Relaxed structures from a DFT study of an adlayer of NO on Ni/Si-terminated NiSi(111)

They can include metastable forms and reference structures, such as a clean host or a free molecule. Learned potentials proposed many of the starting structures, and made any amorphous part.

A slab (N5Ni42O5Si48), relaxed in rev-vdW-DF2 with the first 51 atoms held:
100
Lattice="12.2077 0 0 -3.6401 9.4845 0 0 0 25" pbc="T T F"
Si 10.925 0.632 6
Si 5.643 3.794 6
Si 0.36 6.955 6
Ni 10.224 2.833 6.214
Ni 4.942 5.995 6.214
Ni -0.341 9.156 6.214
Si 5.426 0.475 6.349
Si 0.144 3.637 6.349
Si 7.069 6.798 6.349
Si 1.746 1.488 6.425
Si 8.671 4.65 6.425
Si 3.389 7.811 6.425
Ni 3.874 2.291 6.56
Ni -1.409 5.453 6.56
Ni 5.516 8.614 6.56
Si 8.455 1.331 6.774
Si 3.172 4.492 6.774
Si -2.11 7.654 6.774
Ni 6.365 2.25 7.511
Ni 1.083 5.412 7.511
Ni 8.008 8.573 7.511
Ni -0.119 1.743 7.78
Ni 6.806 4.905 7.78
Ni 1.523 8.066 7.78
Si 9.998 2.662 8.517
Si 4.716 5.824 8.517
Si -0.567 8.985 8.517
Ni 2.372 1.702 8.731
Ni 9.297 4.863 8.731
Ni 4.015 8.025 8.731
Si 6.102 0.357 8.942
Si 4.499 2.505 8.866
Si 0.82 3.518 8.942
Si -0.783 5.667 8.866
Si 7.745 6.68 8.942
Si 6.142 8.828 8.866
Ni 8.229 1.16 9.077
Ni 2.947 4.321 9.077
Ni -2.336 7.483 9.077
Si 0.603 0.2 9.291
Si 7.528 3.361 9.291
Si 2.246 6.522 9.291
Ni 10.721 1.119 10.028
Ni 5.438 4.28 10.028
Ni 0.156 7.441 10.028
Ni 4.236 0.612 10.296
Ni -1.046 3.773 10.296
Ni 5.879 6.934 10.296
Si 2.147 1.531 11.033
Si 9.072 4.692 11.033
Si 3.789 7.854 11.033
Ni 6.696 0.572 11.217
Ni 8.349 6.889 11.23
Ni 1.405 3.712 11.318
Si 8.823 1.31 11.416
Si 5.216 2.376 11.446
Si 3.554 4.486 11.392
Si -0.073 5.559 11.44
Si -1.725 7.65 11.395
Si 6.867 8.694 11.474
Ni 0.416 0.008 11.625
Ni 7.341 3.164 11.619
Ni 2.055 6.334 11.617
Si 6.646 5.377 11.74
Si 1.378 8.528 11.719
Si -0.34 2.216 11.777
Ni 4.507 6.245 12.463
Ni -0.756 9.439 12.531
Ni 9.767 3.077 12.565
Ni -1.972 5.737 12.723
Ni 3.293 2.593 12.764
Ni 4.956 8.845 12.75
Ni 5.642 2.801 13.637
Si 1.147 3.627 13.675
Ni 7.356 8.838 13.739
Si 4.579 0.872 13.838
Ni 0.439 5.718 13.762
Si 1.059 0.174 13.933
Si 9.528 1.1 13.891
Ni 6.333 5.113 13.878
Si -1.059 7.433 13.939
Ni 1.094 8.159 13.869
Ni -0.604 1.999 13.987
Si 4.132 4.47 13.958
Si 8.446 5.921 14.166
Si 2.579 6.288 14.24
Si 5.721 7.241 14.204
Si -1.246 4.208 14.253
Si 7.795 3.283 14.374
Si 3.298 8.933 14.376
O 2.021 2.638 14.778
N 0.962 1.623 14.933
O 8.527 7.512 14.913
N -2.342 8.181 14.909
N 8.289 1.674 14.991
N 8.705 4.53 15.297
N 3.443 7.424 15.343
O 7.323 0.735 15.459
O 10.097 4.274 15.706
O 4.853 7.157 15.673

A slab (N5Ni42O5Si48), relaxed in rev-vdW-DF2 with the first 51 atoms held:
100
Lattice="12.2077 0 0 -3.6401 9.4845 0 0 0 25" pbc="T T F"
Si 10.925 0.632 6
Si 5.643 3.794 6
Si 0.36 6.955 6
Ni 10.224 2.833 6.214
Ni 4.942 5.995 6.214
Ni -0.341 9.156 6.214
Si 5.426 0.475 6.349
Si 0.144 3.637 6.349
Si 7.069 6.798 6.349
Si 1.746 1.488 6.425
Si 8.671 4.65 6.425
Si 3.389 7.811 6.425
Ni 3.874 2.291 6.56
Ni -1.409 5.453 6.56
Ni 5.516 8.614 6.56
Si 8.455 1.331 6.774
Si 3.172 4.492 6.774
Si -2.11 7.654 6.774
Ni 6.365 2.25 7.511
Ni 1.083 5.412 7.511
Ni 8.008 8.573 7.511
Ni -0.119 1.743 7.78
Ni 6.806 4.905 7.78
Ni 1.523 8.066 7.78
Si 9.998 2.662 8.517
Si 4.716 5.824 8.517
Si -0.567 8.985 8.517
Ni 2.372 1.702 8.731
Ni 9.297 4.863 8.731
Ni 4.015 8.025 8.731
Si 6.102 0.357 8.942
Si 4.499 2.505 8.866
Si 0.82 3.518 8.942
Si -0.783 5.667 8.866
Si 7.745 6.68 8.942
Si 6.142 8.828 8.866
Ni 8.229 1.16 9.077
Ni 2.947 4.321 9.077
Ni -2.336 7.483 9.077
Si 0.603 0.2 9.291
Si 7.528 3.361 9.291
Si 2.246 6.522 9.291
Ni 10.721 1.119 10.028
Ni 5.438 4.28 10.028
Ni 0.156 7.441 10.028
Ni 4.236 0.612 10.296
Ni -1.046 3.773 10.296
Ni 5.879 6.934 10.296
Si 2.147 1.531 11.033
Si 9.072 4.692 11.033
Si 3.789 7.854 11.033
Ni 6.698 0.55 11.252
Ni 8.345 6.874 11.28
Si 8.845 1.323 11.412
Ni 1.421 3.732 11.4
Si 3.573 4.485 11.42
Si -0.075 5.562 11.381
Si 5.22 2.353 11.467
Si -1.722 7.636 11.461
Si 6.856 8.691 11.463
Ni 7.332 3.14 11.593
Ni 2.077 6.334 11.607
Ni -3.238 9.468 11.583
Si -0.327 2.193 11.732
Si 6.632 5.375 11.767
Si 1.332 8.523 11.827
Ni -0.779 9.461 12.435
Ni 9.783 3.129 12.582
Ni 4.535 6.224 12.561
Ni -1.976 5.726 12.707
Ni 4.933 8.893 12.72
Ni 3.321 2.542 12.753
Ni 0.477 5.723 13.545
Ni 7.278 8.89 13.728
Si 1.079 0.349 13.821
Ni 5.673 2.494 13.752
Ni -0.528 1.884 13.933
Si 7.889 3.349 13.883
Si 1.314 3.355 13.879
Si 4.343 4.281 13.928
Si 9.52 1.116 13.956
Ni 6.474 5.126 14.032
Ni 0.903 8.15 13.993
Si 4.117 0.833 14.122
Si -1.025 4.095 14.133
Si 3.105 9.085 14.136
Si 5.672 7.323 14.232
Si 2.551 6.391 14.314
Si 8.439 6.122 14.356
Si -1.103 7.142 14.527
N -2.345 8.381 14.814
O 6.862 1.187 14.928
N 8.19 1.876 14.859
O 8.456 7.789 14.867
N 3.095 4.828 15.03
O 2.089 3.831 15.35
N -2.242 5.896 15.304
N 3.373 7.688 15.254
O 10.437 4.6 15.596
O 4.774 7.453 15.666

A slab (N5Ni42O5Si48), relaxed in rev-vdW-DF2 with the first 51 atoms held:
100
Lattice="12.2077 0 0 -3.6401 9.4845 0 0 0 25" pbc="T T F"
Si 10.925 0.632 6
Si 5.643 3.794 6
Si 0.36 6.955 6
Ni 10.224 2.833 6.214
Ni 4.942 5.995 6.214
Ni -0.341 9.156 6.214
Si 5.426 0.475 6.349
Si 0.144 3.637 6.349
Si 7.069 6.798 6.349
Si 1.746 1.488 6.425
Si 8.671 4.65 6.425
Si 3.389 7.811 6.425
Ni 3.874 2.291 6.56
Ni -1.409 5.453 6.56
Ni 5.516 8.614 6.56
Si 8.455 1.331 6.774
Si 3.172 4.492 6.774
Si -2.11 7.654 6.774
Ni 6.365 2.25 7.511
Ni 1.083 5.412 7.511
Ni 8.008 8.573 7.511
Ni -0.119 1.743 7.78
Ni 6.806 4.905 7.78
Ni 1.523 8.066 7.78
Si 9.998 2.662 8.517
Si 4.716 5.824 8.517
Si -0.567 8.985 8.517
Ni 2.372 1.702 8.731
Ni 9.297 4.863 8.731
Ni 4.015 8.025 8.731
Si 6.102 0.357 8.942
Si 4.499 2.505 8.866
Si 0.82 3.518 8.942
Si -0.783 5.667 8.866
Si 7.745 6.68 8.942
Si 6.142 8.828 8.866
Ni 8.229 1.16 9.077
Ni 2.947 4.321 9.077
Ni -2.336 7.483 9.077
Si 0.603 0.2 9.291
Si 7.528 3.361 9.291
Si 2.246 6.522 9.291
Ni 10.721 1.119 10.028
Ni 5.438 4.28 10.028
Ni 0.156 7.441 10.028
Ni 4.236 0.612 10.296
Ni -1.046 3.773 10.296
Ni 5.879 6.934 10.296
Si 2.147 1.531 11.033
Si 9.072 4.692 11.033
Si 3.789 7.854 11.033
Ni 8.34 6.889 11.225
Ni 6.707 0.578 11.261
Ni 1.404 3.741 11.322
Si 8.844 1.321 11.431
Si 5.221 2.377 11.402
Si 3.54 4.474 11.401
Si -0.099 5.557 11.393
Si -1.729 7.681 11.387
Si 6.873 8.693 11.483
Ni 0.412 0.003 11.594
Ni 7.364 3.167 11.583
Ni 2.05 6.339 11.612
Si 6.637 5.377 11.744
Si 1.366 8.54 11.749
Si -0.313 2.213 11.759
Ni -0.78 9.472 12.549
Ni 9.805 3.106 12.584
Ni 4.431 6.175 12.602
Ni -2.007 5.797 12.699
Ni 3.304 2.57 12.752
Ni 4.969 8.853 12.751
Ni 5.825 2.66 13.556
Ni 0.371 5.837 13.581
Si 1.363 3.634 13.831
Ni 7.345 8.868 13.762
Si 1.015 0.326 13.913
Si 4.457 0.935 13.942
Si 9.604 1.139 13.903
Ni 6.394 5.101 13.9
Si -1.095 7.515 13.918
Ni 1.071 8.235 13.913
Ni -0.455 2.003 13.989
Si 4.318 4.208 14.029
Si -1.116 4.232 14.182
Si 8.481 6.009 14.206
Si 5.735 7.242 14.219
Si 2.482 6.39 14.321
Si 7.943 3.365 14.362
Si 3.303 8.982 14.357
O 8.533 7.622 14.946
N -2.343 8.315 14.889
N 8.338 1.723 14.965
N 2.316 4.726 14.981
N 8.843 4.611 15.31
N 3.477 7.48 15.345
O 7.312 0.826 15.402
O 3.62 4.208 15.552
O 10.244 4.368 15.653
O 4.874 7.211 15.694

A slab (N6Ni42O6Si48), relaxed in rev-vdW-DF2 with the first 51 atoms held:
102
Lattice="12.2077 0 0 -3.6401 9.4845 0 0 0 25" pbc="T T F"
Si 10.925 0.632 6
Si 5.643 3.794 6
Si 0.36 6.955 6
Ni 10.224 2.833 6.214
Ni 4.942 5.995 6.214
Ni -0.341 9.156 6.214
Si 5.426 0.475 6.349
Si 0.144 3.637 6.349
Si 7.069 6.798 6.349
Si 1.746 1.488 6.425
Si 8.671 4.65 6.425
Si 3.389 7.811 6.425
Ni 3.874 2.291 6.56
Ni -1.409 5.453 6.56
Ni 5.516 8.614 6.56
Si 8.455 1.331 6.774
Si 3.172 4.492 6.774
Si -2.11 7.654 6.774
Ni 6.365 2.25 7.511
Ni 1.083 5.412 7.511
Ni 8.008 8.573 7.511
Ni -0.119 1.743 7.78
Ni 6.806 4.905 7.78
Ni 1.523 8.066 7.78
Si 9.998 2.662 8.517
Si 4.716 5.824 8.517
Si -0.567 8.985 8.517
Ni 2.372 1.702 8.731
Ni 9.297 4.863 8.731
Ni 4.015 8.025 8.731
Si 6.102 0.357 8.942
Si 4.499 2.505 8.866
Si 0.82 3.518 8.942
Si -0.783 5.667 8.866
Si 7.745 6.68 8.942
Si 6.142 8.828 8.866
Ni 8.229 1.16 9.077
Ni 2.947 4.321 9.077
Ni -2.336 7.483 9.077
Si 0.603 0.2 9.291
Si 7.528 3.361 9.291
Si 2.246 6.522 9.291
Ni 10.721 1.119 10.028
Ni 5.438 4.28 10.028
Ni 0.156 7.441 10.028
Ni 4.236 0.612 10.296
Ni -1.046 3.773 10.296
Ni 5.879 6.934 10.296
Si 2.147 1.531 11.033
Si 9.072 4.692 11.033
Si 3.789 7.854 11.033
Ni 6.689 0.569 11.228
Ni 8.353 6.89 11.223
Ni 1.399 3.711 11.308
Si 8.812 1.323 11.385
Si 3.533 4.489 11.41
Si -0.055 5.552 11.425
Si -1.728 7.655 11.373
Si 6.872 8.698 11.443
Si 5.206 2.371 11.469
Ni 0.402 0.007 11.631
Ni 7.336 3.172 11.6
Ni 2.064 6.319 11.561
Si 6.666 5.378 11.684
Si -0.325 2.223 11.788
Si 1.36 8.518 11.771
Ni 9.752 3.091 12.54
Ni 4.572 6.173 12.488
Ni -0.806 9.442 12.525
Ni -1.947 5.738 12.701
Ni 4.96 8.818 12.708
Ni 3.302 2.632 12.806
Ni 5.799 2.454 13.69
Ni 0.445 5.726 13.704
Ni 7.357 8.792 13.699
Si 9.451 1.053 13.836
Ni 6.486 5.067 13.831
Si -1.09 7.427 13.896
Si 1.044 0.206 13.956
Ni 11.471 1.913 13.954
Si 4.449 4.225 13.986
Ni 1.017 8.242 13.951
Si 4.186 0.915 14.082
Si 1.74 3.881 14.233
Si -1.07 4.138 14.19
Si 8.542 5.965 14.209
Si 5.737 7.209 14.173
Si 3.196 9.011 14.155
Si 8.032 3.424 14.285
Si 2.313 6.601 14.839
O 6.898 1.149 14.871
N 0.758 1.626 14.916
N 8.245 1.761 14.919
O 8.549 7.553 14.938
N -2.311 8.209 14.922
N 2.74 4.966 15.246
N 8.914 4.595 15.326
O 1.652 2.58 15.359
N 3.543 7.728 15.372
O 4.069 4.468 15.623
O 10.302 4.34 15.665
O 4.92 7.363 15.657

A slab (N6Ni42O6Si48), relaxed in rev-vdW-DF2 with the first 51 atoms held:
102
Lattice="12.2077 0 0 -3.6401 9.4845 0 0 0 25" pbc="T T F"
Si 10.925 0.632 6
Si 5.643 3.794 6
Si 0.36 6.955 6
Ni 10.224 2.833 6.214
Ni 4.942 5.995 6.214
Ni -0.341 9.156 6.214
Si 5.426 0.475 6.349
Si 0.144 3.637 6.349
Si 7.069 6.798 6.349
Si 1.746 1.488 6.425
Si 8.671 4.65 6.425
Si 3.389 7.811 6.425
Ni 3.874 2.291 6.56
Ni -1.409 5.453 6.56
Ni 5.516 8.614 6.56
Si 8.455 1.331 6.774
Si 3.172 4.492 6.774
Si -2.11 7.654 6.774
Ni 6.365 2.25 7.511
Ni 1.083 5.412 7.511
Ni 8.008 8.573 7.511
Ni -0.119 1.743 7.78
Ni 6.806 4.905 7.78
Ni 1.523 8.066 7.78
Si 9.998 2.662 8.517
Si 4.716 5.824 8.517
Si -0.567 8.985 8.517
Ni 2.372 1.702 8.731
Ni 9.297 4.863 8.731
Ni 4.015 8.025 8.731
Si 6.102 0.357 8.942
Si 4.499 2.505 8.866
Si 0.82 3.518 8.942
Si -0.783 5.667 8.866
Si 7.745 6.68 8.942
Si 6.142 8.828 8.866
Ni 8.229 1.16 9.077
Ni 2.947 4.321 9.077
Ni -2.336 7.483 9.077
Si 0.603 0.2 9.291
Si 7.528 3.361 9.291
Si 2.246 6.522 9.291
Ni 10.721 1.119 10.028
Ni 5.438 4.28 10.028
Ni 0.156 7.441 10.028
Ni 4.236 0.612 10.296
Ni -1.046 3.773 10.296
Ni 5.879 6.934 10.296
Si 2.147 1.531 11.033
Si 9.072 4.692 11.033
Si 3.789 7.854 11.033
Ni 6.7 0.563 11.228
Ni 8.325 6.895 11.33
Si 8.83 1.32 11.38
Si 3.549 4.493 11.44
Si -0.093 5.567 11.406
Si -1.723 7.67 11.387
Si 6.859 8.722 11.388
Si 5.199 2.352 11.466
Ni 1.396 3.713 11.49
Ni 0.409 0.025 11.595
Ni 7.311 3.131 11.583
Si 6.634 5.36 11.734
Ni 2.067 6.351 11.656
Si 1.341 8.554 11.699
Si -0.356 2.212 11.824
Ni 9.728 3.123 12.528
Ni -0.83 9.414 12.47
Ni 4.543 6.205 12.603
Ni -1.977 5.803 12.671
Ni 4.989 8.851 12.703
Ni 3.342 2.536 12.793
Ni 0.436 5.698 13.601
Ni 7.471 8.777 13.631
Ni 5.678 2.301 13.733
Si 8.168 6.601 13.829
Ni 1.121 8.055 13.767
Si 9.423 1.047 13.882
Si 7.925 3.382 13.906
Ni 6.502 5.06 13.928
Ni 11.377 1.971 14.008
Si 4.467 4.153 14.022
Si 1.657 3.864 14.07
Si 0.978 0.06 14.174
Si 4.005 0.689 14.207
Si -1.183 4.196 14.169
Si 2.716 6.531 14.242
Si 5.791 7.32 14.237
Si 3.181 9.086 14.156
Si -0.927 7.299 14.514
N 9.753 6.274 14.65
O 6.873 1.194 14.934
N 0.702 1.639 14.857
N 8.2 1.875 14.864
N 2.7 4.954 15.027
O 1.646 2.585 15.195
O 10.005 5.005 15.35
N 3.534 7.735 15.303
N -1.557 8.742 15.363
O 3.146 0.242 15.633
O 3.963 4.418 15.608
O 4.938 7.508 15.684

A slab (N6Ni42O6Si48), relaxed in rev-vdW-DF2 with the first 51 atoms held:
102
Lattice="12.2077 0 0 -3.6401 9.4845 0 0 0 25" pbc="T T F"
Si 10.925 0.632 6
Si 5.643 3.794 6
Si 0.36 6.955 6
Ni 10.224 2.833 6.214
Ni 4.942 5.995 6.214
Ni -0.341 9.156 6.214
Si 5.426 0.475 6.349
Si 0.144 3.637 6.349
Si 7.069 6.798 6.349
Si 1.746 1.488 6.425
Si 8.671 4.65 6.425
Si 3.389 7.811 6.425
Ni 3.874 2.291 6.56
Ni -1.409 5.453 6.56
Ni 5.516 8.614 6.56
Si 8.455 1.331 6.774
Si 3.172 4.492 6.774
Si -2.11 7.654 6.774
Ni 6.365 2.25 7.511
Ni 1.083 5.412 7.511
Ni 8.008 8.573 7.511
Ni -0.119 1.743 7.78
Ni 6.806 4.905 7.78
Ni 1.523 8.066 7.78
Si 9.998 2.662 8.517
Si 4.716 5.824 8.517
Si -0.567 8.985 8.517
Ni 2.372 1.702 8.731
Ni 9.297 4.863 8.731
Ni 4.015 8.025 8.731
Si 6.102 0.357 8.942
Si 4.499 2.505 8.866
Si 0.82 3.518 8.942
Si -0.783 5.667 8.866
Si 7.745 6.68 8.942
Si 6.142 8.828 8.866
Ni 8.229 1.16 9.077
Ni 2.947 4.321 9.077
Ni -2.336 7.483 9.077
Si 0.603 0.2 9.291
Si 7.528 3.361 9.291
Si 2.246 6.522 9.291
Ni 10.721 1.119 10.028
Ni 5.438 4.28 10.028
Ni 0.156 7.441 10.028
Ni 4.236 0.612 10.296
Ni -1.046 3.773 10.296
Ni 5.879 6.934 10.296
Si 2.147 1.531 11.033
Si 9.072 4.692 11.033
Si 3.789 7.854 11.033
Ni 6.705 0.563 11.239
Ni 8.356 6.888 11.227
Ni 1.431 3.74 11.31
Si 8.828 1.337 11.403
Si 3.562 4.501 11.398
Si -1.728 7.675 11.406
Si 5.237 2.361 11.486
Si -0.055 5.548 11.452
Si 6.894 8.691 11.486
Ni 0.418 0.018 11.593
Ni 7.335 3.186 11.623
Ni 2.054 6.348 11.641
Si -0.334 2.201 11.723
Si 6.641 5.392 11.735
Si 1.343 8.559 11.756
Ni 9.767 3.091 12.537
Ni 4.485 6.248 12.527
Ni -0.828 9.455 12.582
Ni 3.308 2.555 12.749
Ni -1.966 5.728 12.7
Ni 4.971 8.894 12.697
Si 1.299 3.212 13.649
Ni 0.407 5.686 13.746
Ni 5.704 2.551 13.759
Ni 7.317 8.884 13.787
Si 9.507 1.12 13.921
Ni -0.538 1.899 13.92
Ni 6.326 5.091 13.885
Si -1.091 7.428 13.915
Ni 1.024 8.256 13.909
Si 4.226 4.259 13.953
Si 8.447 5.984 14.129
Si 3.17 9.144 14.108
Si 1.136 0.381 14.238
Si 4.117 0.962 14.212
Si -1.221 4.11 14.184
Si 2.624 6.608 14.222
Si 5.734 7.27 14.185
Si 7.907 3.461 14.272
O 6.876 1.226 14.882
N 8.233 1.838 14.938
O 1.606 4.37 14.93
N 2.942 4.997 14.921
O 8.495 7.577 14.85
N -2.378 8.186 14.869
N 3.503 7.785 15.244
N 8.793 4.64 15.285
O 4.874 7.473 15.638
O 2.001 1.028 15.721
N 3.255 1.404 15.71
O 10.175 4.329 15.655

A slab (N7Ni42O7Si48), relaxed in rev-vdW-DF2 with the first 51 atoms held:
104
Lattice="12.2077 0 0 -3.6401 9.4845 0 0 0 25" pbc="T T F"
Si 10.925 0.632 6
Si 5.643 3.794 6
Si 0.36 6.955 6
Ni 10.224 2.833 6.214
Ni 4.942 5.995 6.214
Ni -0.341 9.156 6.214
Si 5.426 0.475 6.349
Si 0.144 3.637 6.349
Si 7.069 6.798 6.349
Si 1.746 1.488 6.425
Si 8.671 4.65 6.425
Si 3.389 7.811 6.425
Ni 3.874 2.291 6.56
Ni -1.409 5.453 6.56
Ni 5.516 8.614 6.56
Si 8.455 1.331 6.774
Si 3.172 4.492 6.774
Si -2.11 7.654 6.774
Ni 6.365 2.25 7.511
Ni 1.083 5.412 7.511
Ni 8.008 8.573 7.511
Ni -0.119 1.743 7.78
Ni 6.806 4.905 7.78
Ni 1.523 8.066 7.78
Si 9.998 2.662 8.517
Si 4.716 5.824 8.517
Si -0.567 8.985 8.517
Ni 2.372 1.702 8.731
Ni 9.297 4.863 8.731
Ni 4.015 8.025 8.731
Si 6.102 0.357 8.942
Si 4.499 2.505 8.866
Si 0.82 3.518 8.942
Si -0.783 5.667 8.866
Si 7.745 6.68 8.942
Si 6.142 8.828 8.866
Ni 8.229 1.16 9.077
Ni 2.947 4.321 9.077
Ni -2.336 7.483 9.077
Si 0.603 0.2 9.291
Si 7.528 3.361 9.291
Si 2.246 6.522 9.291
Ni 10.721 1.119 10.028
Ni 5.438 4.28 10.028
Ni 0.156 7.441 10.028
Ni 4.236 0.612 10.296
Ni -1.046 3.773 10.296
Ni 5.879 6.934 10.296
Si 2.147 1.531 11.033
Si 9.072 4.692 11.033
Si 3.789 7.854 11.033
Ni 6.68 0.565 11.247
Ni 8.36 6.894 11.227
Ni 1.391 3.717 11.271
Si 8.807 1.325 11.379
Si 3.523 4.515 11.387
Si -0.055 5.551 11.414
Si -1.722 7.671 11.374
Si 6.883 8.7 11.433
Si 5.185 2.374 11.469
Ni 0.411 0.013 11.643
Ni 7.328 3.172 11.605
Ni 2.06 6.334 11.561
Si 6.67 5.38 11.679
Si -0.317 2.229 11.79
Si 1.342 8.528 11.83
Ni 9.754 3.084 12.533
Ni 4.568 6.175 12.491
Ni -0.793 9.456 12.561
Ni -1.941 5.731 12.695
Ni 4.979 8.812 12.692
Ni 3.244 2.718 12.8
Ni 5.775 2.441 13.68
Ni 0.449 5.726 13.691
Ni 7.358 8.782 13.696
Si 9.451 1.049 13.832
Ni 6.484 5.054 13.822
Si -1.102 7.422 13.87
Si 1.042 0.199 13.979
Ni 11.47 1.906 13.953
Si 4.446 4.231 14.006
Ni 0.99 8.297 14.075
Si 3.223 8.999 14.102
Si 3.994 1.104 14.159
Si -1.064 4.132 14.182
Si 8.542 5.95 14.201
Si 5.743 7.198 14.171
Si 8.022 3.412 14.271
Si 1.73 3.868 14.284
O 6.878 1.125 14.835
Si 2.318 6.57 14.801
N 0.736 1.611 14.947
N 8.221 1.745 14.902
O 8.547 7.535 14.937
N -2.312 8.19 14.922
N 8.91 4.577 15.313
N 2.718 4.959 15.303
N 3.528 7.719 15.326
O 1.614 2.572 15.419
O 4.057 4.467 15.643
O 4.902 7.363 15.641
N 0.568 9.454 15.568
O 10.299 4.328 15.652
O 0.758 9.456 16.757

A slab (N7Ni42O7Si48), relaxed in rev-vdW-DF2 with the first 51 atoms held:
104
Lattice="12.2077 0 0 -3.6401 9.4845 0 0 0 25" pbc="T T F"
Si 10.925 0.632 6
Si 5.643 3.794 6
Si 0.36 6.955 6
Ni 10.224 2.833 6.214
Ni 4.942 5.995 6.214
Ni -0.341 9.156 6.214
Si 5.426 0.475 6.349
Si 0.144 3.637 6.349
Si 7.069 6.798 6.349
Si 1.746 1.488 6.425
Si 8.671 4.65 6.425
Si 3.389 7.811 6.425
Ni 3.874 2.291 6.56
Ni -1.409 5.453 6.56
Ni 5.516 8.614 6.56
Si 8.455 1.331 6.774
Si 3.172 4.492 6.774
Si -2.11 7.654 6.774
Ni 6.365 2.25 7.511
Ni 1.083 5.412 7.511
Ni 8.008 8.573 7.511
Ni -0.119 1.743 7.78
Ni 6.806 4.905 7.78
Ni 1.523 8.066 7.78
Si 9.998 2.662 8.517
Si 4.716 5.824 8.517
Si -0.567 8.985 8.517
Ni 2.372 1.702 8.731
Ni 9.297 4.863 8.731
Ni 4.015 8.025 8.731
Si 6.102 0.357 8.942
Si 4.499 2.505 8.866
Si 0.82 3.518 8.942
Si -0.783 5.667 8.866
Si 7.745 6.68 8.942
Si 6.142 8.828 8.866
Ni 8.229 1.16 9.077
Ni 2.947 4.321 9.077
Ni -2.336 7.483 9.077
Si 0.603 0.2 9.291
Si 7.528 3.361 9.291
Si 2.246 6.522 9.291
Ni 10.721 1.119 10.028
Ni 5.438 4.28 10.028
Ni 0.156 7.441 10.028
Ni 4.236 0.612 10.296
Ni -1.046 3.773 10.296
Ni 5.879 6.934 10.296
Si 2.147 1.531 11.033
Si 9.072 4.692 11.033
Si 3.789 7.854 11.033
Ni 6.689 0.566 11.246
Ni 8.351 6.891 11.236
Ni 1.393 3.715 11.326
Si 8.813 1.336 11.376
Si 3.531 4.504 11.381
Si -0.063 5.554 11.39
Si -1.727 7.67 11.383
Si 6.873 8.703 11.433
Si 5.205 2.374 11.451
Ni 0.404 0.01 11.631
Ni 7.331 3.179 11.616
Ni 2.061 6.343 11.614
Si 6.648 5.385 11.689
Si -0.327 2.221 11.797
Si 1.343 8.541 11.791
Ni 9.756 3.094 12.537
Ni -0.797 9.456 12.548
Ni 4.484 6.193 12.56
Ni -1.941 5.739 12.688
Ni 4.969 8.848 12.689
Ni 3.29 2.662 12.773
Ni 0.465 5.705 13.631
Ni 5.775 2.416 13.679
Ni 7.359 8.799 13.686
Si 9.445 1.063 13.847
Ni 6.46 5.067 13.831
Si -1.07 7.414 13.895
Si 1.049 0.195 13.966
Ni 11.465 1.91 13.965
Si 4.434 4.199 14.015
Ni 1.022 8.279 14.047
Si 4.037 1.034 14.126
Si 3.218 9.067 14.127
Si 1.708 3.839 14.209
Si -1.066 4.14 14.184
Si 8.531 5.972 14.184
Si 5.758 7.221 14.161
Si 8.025 3.435 14.254
Si 2.582 6.511 14.34
O 6.884 1.167 14.892
N 0.746 1.609 14.933
N 8.229 1.782 14.918
O 8.553 7.547 14.931
N -2.305 8.192 14.909
N 2.741 4.952 15.156
N 8.899 4.606 15.3
N 3.522 7.716 15.28
O 1.648 2.571 15.363
O 4.041 4.431 15.642
O 10.288 4.359 15.644
O 4.907 7.41 15.617
O 3.944 0.618 15.845
N 0.753 8.861 15.779

A slab (N7Ni42O7Si48), relaxed in rev-vdW-DF2 with the first 51 atoms held:
104
Lattice="12.2077 0 0 -3.6401 9.4845 0 0 0 25" pbc="T T F"
Si 10.925 0.632 6
Si 5.643 3.794 6
Si 0.36 6.955 6
Ni 10.224 2.833 6.214
Ni 4.942 5.995 6.214
Ni -0.341 9.156 6.214
Si 5.426 0.475 6.349
Si 0.144 3.637 6.349
Si 7.069 6.798 6.349
Si 1.746 1.488 6.425
Si 8.671 4.65 6.425
Si 3.389 7.811 6.425
Ni 3.874 2.291 6.56
Ni -1.409 5.453 6.56
Ni 5.516 8.614 6.56
Si 8.455 1.331 6.774
Si 3.172 4.492 6.774
Si -2.11 7.654 6.774
Ni 6.365 2.25 7.511
Ni 1.083 5.412 7.511
Ni 8.008 8.573 7.511
Ni -0.119 1.743 7.78
Ni 6.806 4.905 7.78
Ni 1.523 8.066 7.78
Si 9.998 2.662 8.517
Si 4.716 5.824 8.517
Si -0.567 8.985 8.517
Ni 2.372 1.702 8.731
Ni 9.297 4.863 8.731
Ni 4.015 8.025 8.731
Si 6.102 0.357 8.942
Si 4.499 2.505 8.866
Si 0.82 3.518 8.942
Si -0.783 5.667 8.866
Si 7.745 6.68 8.942
Si 6.142 8.828 8.866
Ni 8.229 1.16 9.077
Ni 2.947 4.321 9.077
Ni -2.336 7.483 9.077
Si 0.603 0.2 9.291
Si 7.528 3.361 9.291
Si 2.246 6.522 9.291
Ni 10.721 1.119 10.028
Ni 5.438 4.28 10.028
Ni 0.156 7.441 10.028
Ni 4.236 0.612 10.296
Ni -1.046 3.773 10.296
Ni 5.879 6.934 10.296
Si 2.147 1.531 11.033
Si 9.072 4.692 11.033
Si 3.789 7.854 11.033
Ni 6.685 0.575 11.248
Ni 1.386 3.72 11.219
Ni 8.349 6.886 11.225
Si -0.103 5.573 11.327
Si 8.814 1.327 11.39
Si 3.537 4.487 11.414
Si -1.723 7.649 11.409
Si 6.87 8.705 11.444
Si 5.195 2.386 11.469
Ni 2.077 6.287 11.506
Ni 7.35 3.175 11.555
Ni 0.417 0.009 11.661
Si 6.642 5.378 11.706
Si -0.304 2.239 11.785
Si 1.369 8.519 11.772
Ni -0.789 9.432 12.539
Ni 9.754 3.101 12.561
Ni 4.412 6.169 12.729
Ni 4.958 8.837 12.736
Ni 3.224 2.676 12.821
Ni -1.903 5.757 12.751
Ni 0.734 5.046 13.349
Ni 6.049 2.457 13.609
Ni 7.389 8.801 13.678
Si 9.488 1.069 13.835
Si 4.315 1.085 13.896
Ni 6.533 5.085 13.866
Si 1.093 0.19 13.986
Ni -0.702 1.922 13.955
Si 4.572 4.059 14.01
Ni 1.1 8.463 13.975
Si -1.073 7.355 14.073
Si -1.085 4.127 14.202
Si 5.808 7.24 14.194
Si 8.59 5.987 14.264
N 1.23 6.574 14.339
Si 3.278 9.069 14.295
Si 8.132 3.45 14.365
Si 1.962 3.634 14.538
Si 2.95 6.354 14.666
O 7.015 1.188 15.014
N 0.738 1.557 14.977
N 8.37 1.787 15.003
O 8.55 7.579 14.983
N -2.305 8.229 14.987
O 0.187 7.031 15.294
N 8.962 4.639 15.41
N 2.924 4.81 15.512
N 3.637 7.753 15.5
O 1.573 2.446 15.672
O 4.273 4.238 15.68
O 10.374 4.397 15.702
O 5.066 7.465 15.717
